Relaxed surfaces of Cu5S3 (P63/mmc)

Miller indices refer to the conventional cell with roughly a = 3.8 Å, c = 21.0 Å. A slab's termination, or an adsorbate's site, needn't be the most stable one. Unless it was free, the lattice is the bulk crystal's, which may come from another functional.

A (0001) slab (20 Cu and 12 S atoms), relaxed in PBEsol with the first 16 atoms held:
32
Lattice="3.7523 0 0 0 6.4992 0 0 0 32.8421" pbc="T T F"
Cu 0 0 11.483
Cu 1.876 3.25 11.483
Cu 1.876 1.083 13.122
Cu 0 4.333 13.122
Cu 0 0 14.761
Cu 1.876 3.25 14.761
S 1.876 1.083 15.266
S 0 4.333 15.266
Cu 1.876 1.083 17.577
Cu 0 4.333 17.577
S 0 0 18.375
S 1.876 3.25 18.375
Cu 0 2.166 19.173
Cu 1.876 5.416 19.173
S 0 2.166 21.484
S 1.876 5.416 21.484
S 1.54 3.527 7.076
Cu 3.4 2.458 7.445
S 3.454 0.289 7.647
Cu 1.585 5.63 7.588
Cu 1.543 1.266 8.768
Cu 1.062 3.718 9.186
S 1.878 1.076 10.987
S 3.712 4.363 10.972
Cu 0 0 21.991
Cu 1.876 3.25 21.991
Cu 0.001 2.167 23.631
Cu 1.877 5.416 23.631
Cu 0 0 25.365
Cu 1.876 3.25 25.365
S 0 2.166 25.76
S 1.876 5.416 25.76
